Relaxed structures: F-43m AlSb(110) on F-43m ScPtSb(110)

3 cells of AlSb(110) on 3 of ScPtSb(110), with [1-1-2] along [1-1-2]; the film is strained by +2.8% and +2.8% in the plane and −1.6% along its normal. The learned potential PET-MAD placed the film on the substrate, for up to three pairs of terminations. DFT then relaxed up to 6 Å on each side of the interface, with the rest of the substrate held and the rest of the film rigid, and the same atoms of each slab alone.

The interface (33 Al, 30 Pt, 63 Sb and 30 Sc atoms), relaxed in r2SCAN+rVV10:
156
Lattice="4.482 6.3384 0 -8.9639 6.3384 0 0 0 57.6" pbc="T T F"
Sb -6.72 6.236 6.696
Sb -2.238 6.236 6.696
Sb 2.244 6.236 6.696
Sc -2.238 3.084 6.976
Sc -6.72 9.422 6.976
Sc -2.238 9.422 6.976
Pt 0.001 1.497 7.058
Pt -4.481 7.836 7.058
Pt 0.001 7.836 7.058
Sb -4.482 3.183 9.127
Sb 0 3.183 9.127
Pt -2.244 4.739 9.125
Pt 2.238 4.739 9.125
Sc -4.481 6.318 9.108
Sc 0.001 6.318 9.108
Sb -4.482 9.521 9.127
Pt -2.244 11.078 9.125
Sc -4.481 12.657 9.108
Pt 0 1.585 11.36
Sc -2.241 3.169 11.36
Sc 2.241 3.169 11.36
Sb -6.723 6.338 11.36
Sb -2.241 6.338 11.36
Sb 2.241 6.338 11.36
Pt -4.482 7.923 11.36
Pt 0 7.923 11.36
Sc -2.241 9.508 11.36
Sc 0 0 13.601
Sb -4.482 3.169 13.601
Sb 0 3.169 13.601
Pt -6.723 4.754 13.601
Pt -2.241 4.754 13.601
Pt 2.241 4.754 13.601
Sc -4.482 6.338 13.601
Sc 0 6.338 13.601
Sb -4.482 9.508 13.601
Pt 0 1.585 15.842
Sc -2.241 3.169 15.842
Sc 2.241 3.169 15.842
Sb -6.723 6.338 15.842
Sb -2.241 6.338 15.842
Sb 2.241 6.338 15.842
Pt -4.482 7.923 15.842
Pt 0 7.923 15.842
Sc -2.241 9.508 15.842
Sc 0 0 18.083
Sb -4.482 3.169 18.083
Sb 0 3.169 18.083
Pt -6.723 4.754 18.083
Pt -2.241 4.754 18.083
Pt 2.241 4.754 18.083
Sc -4.482 6.338 18.083
Sc 0 6.338 18.083
Sb -4.482 9.508 18.083
Pt 0 1.585 20.324
Sc -2.241 3.169 20.324
Sc 2.241 3.169 20.324
Sb -6.723 6.338 20.324
Sb -2.241 6.338 20.324
Sb 2.241 6.338 20.324
Pt -4.482 7.923 20.324
Pt 0 7.923 20.324
Sc -2.241 9.508 20.324
Sc -4.485 6.312 22.536
Sc -0.001 0.009 22.571
Sb -4.482 3.169 22.56
Sb 0 3.171 22.566
Pt -2.234 4.751 22.563
Pt 2.248 4.757 22.555
Sc 0.006 6.342 22.56
Sb -4.482 9.494 22.555
Pt -2.252 11.087 22.563
Pt -4.495 7.847 24.749
Pt 0.004 1.606 24.832
Sc -2.257 3.194 24.828
Sb -6.738 6.315 24.801
Sb 2.252 6.347 24.791
Sb -2.224 6.356 24.787
Pt 0.019 7.927 24.789
Sc -6.72 9.498 24.775
Sc -2.233 9.494 24.801
Sb -4.565 9.454 26.901
Sb 0.063 3.321 27
Pt -6.742 4.785 26.999
Pt -2.26 4.783 26.996
Pt 2.262 4.882 27.034
Sc -4.533 6.322 27.03
Sc -8.924 6.382 27.057
Sc 0.065 6.469 27.089
Sb -0.061 9.454 27.143
Al -2.703 3.737 29.228
Sb -2.042 6.534 29.217
Al 2.93 5.57 29.273
Al -3.946 8.486 29.406
Sb -0.647 1.986 29.486
Sb -3.3 11.088 29.52
Sb -4.245 3.337 31.398
Al -0.548 7.045 31.434
Sb -5.623 7.717 31.405
Al 1.022 2.766 31.463
Al -6.274 5.111 31.599
Sb 1.62 5.412 31.55
Sb -0.515 2.276 33.603
Al -2.72 3.875 33.559
Al 3.264 5.999 33.602
Sb -2.023 6.521 33.601
Al -4.175 8.182 33.604
Sb -3.457 10.803 33.603
Al 1.03 2.852 35.734
Sb -4.234 3.368 35.735
Al -6.439 4.965 35.734
Sb 1.742 5.481 35.735
Al -0.464 7.077 35.734
Sb -5.728 7.593 35.735
Sb -0.499 2.311 37.88
Al -2.704 3.908 37.878
Al 3.271 6.021 37.878
Sb -1.993 6.537 37.88
Al -4.199 8.134 37.878
Sb -3.487 10.763 37.88
Al 1.03 2.852 40.023
Sb -4.234 3.368 40.024
Al -6.439 4.965 40.023
Sb 1.742 5.481 40.024
Al -0.464 7.077 40.023
Sb -5.728 7.593 40.024
Sb -0.499 2.311 42.168
Al -2.704 3.908 42.167
Al 3.271 6.021 42.167
Sb -1.993 6.537 42.168
Al -4.199 8.134 42.167
Sb -3.487 10.763 42.168
Al 1.03 2.852 44.311
Sb -4.234 3.368 44.312
Al -6.439 4.965 44.311
Sb 1.742 5.481 44.312
Al -0.464 7.077 44.311
Sb -5.728 7.593 44.312
Sb -0.479 2.316 46.465
Al -2.696 3.909 46.45
Al 3.28 6.022 46.45
Sb -1.973 6.541 46.465
Al -4.19 8.135 46.45
Sb -3.467 10.767 46.465
Sb -4.272 3.347 48.581
Sb 1.704 5.46 48.581
Sb -5.766 7.573 48.581
Al 1.002 2.835 48.673
Al -6.468 4.948 48.673
Al -0.492 7.061 48.673
Al -2.279 4.05 50.169
Al 3.697 6.163 50.169
Al -3.773 8.276 50.169
Sb -0.362 2.35 50.929
Sb -1.856 6.576 50.929
Sb -3.35 10.801 50.929

The strained slab of F-43m AlSb(110) alone (33 Al and 33 Sb atoms), relaxed in r2SCAN+rVV10:
66
Lattice="4.482 6.3384 0 -8.9639 6.3384 0 0 0 35.84" pbc="T T F"
Sb -0.357 2.354 7.016
Sb -1.851 6.581 7.017
Sb -3.347 10.806 7.018
Al -2.275 4.054 7.777
Al 3.698 6.166 7.774
Al -3.771 8.279 7.777
Al 1 2.835 9.273
Al -6.469 4.949 9.273
Al -0.493 7.063 9.274
Sb -4.268 3.35 9.365
Sb 1.705 5.461 9.364
Sb -5.764 7.575 9.365
Sb -0.483 2.314 11.48
Al -2.696 3.91 11.495
Al 3.279 6.021 11.494
Sb -1.978 6.542 11.478
Al -4.191 8.136 11.494
Sb -3.47 10.767 11.478
Al 1.027 2.852 13.629
Sb -4.237 3.368 13.63
Al -6.443 4.965 13.629
Sb 1.738 5.481 13.63
Al -0.467 7.078 13.629
Sb -5.731 7.594 13.63
Sb -0.503 2.312 15.774
Al -2.708 3.909 15.773
Al 3.268 6.022 15.773
Sb -1.996 6.537 15.774
Al -4.202 8.134 15.773
Sb -3.49 10.763 15.774
Al 1.027 2.852 17.917
Sb -4.237 3.368 17.919
Al -6.443 4.965 17.917
Sb 1.738 5.481 17.919
Al -0.467 7.078 17.917
Sb -5.731 7.594 17.919
Sb -0.503 2.312 20.063
Al -2.708 3.909 20.061
Al 3.268 6.022 20.061
Sb -1.996 6.537 20.063
Al -4.202 8.134 20.061
Sb -3.49 10.763 20.063
Al 1.027 2.852 22.206
Sb -4.237 3.368 22.207
Al -6.443 4.965 22.206
Sb 1.738 5.481 22.207
Al -0.467 7.078 22.206
Sb -5.731 7.594 22.207
Al -2.7 3.91 24.345
Al 3.276 6.023 24.345
Al -4.194 8.136 24.345
Sb -0.483 2.316 24.36
Sb -1.977 6.542 24.36
Sb -3.471 10.768 24.36
Sb -4.275 3.348 26.476
Sb 1.701 5.461 26.476
Sb -5.769 7.574 26.476
Al 0.998 2.836 26.568
Al -6.472 4.949 26.568
Al -0.496 7.062 26.568
Al -2.282 4.051 28.064
Al 3.694 6.163 28.064
Al -3.776 8.276 28.064
Sb -0.366 2.35 28.824
Sb -1.86 6.576 28.824
Sb -3.353 10.802 28.824
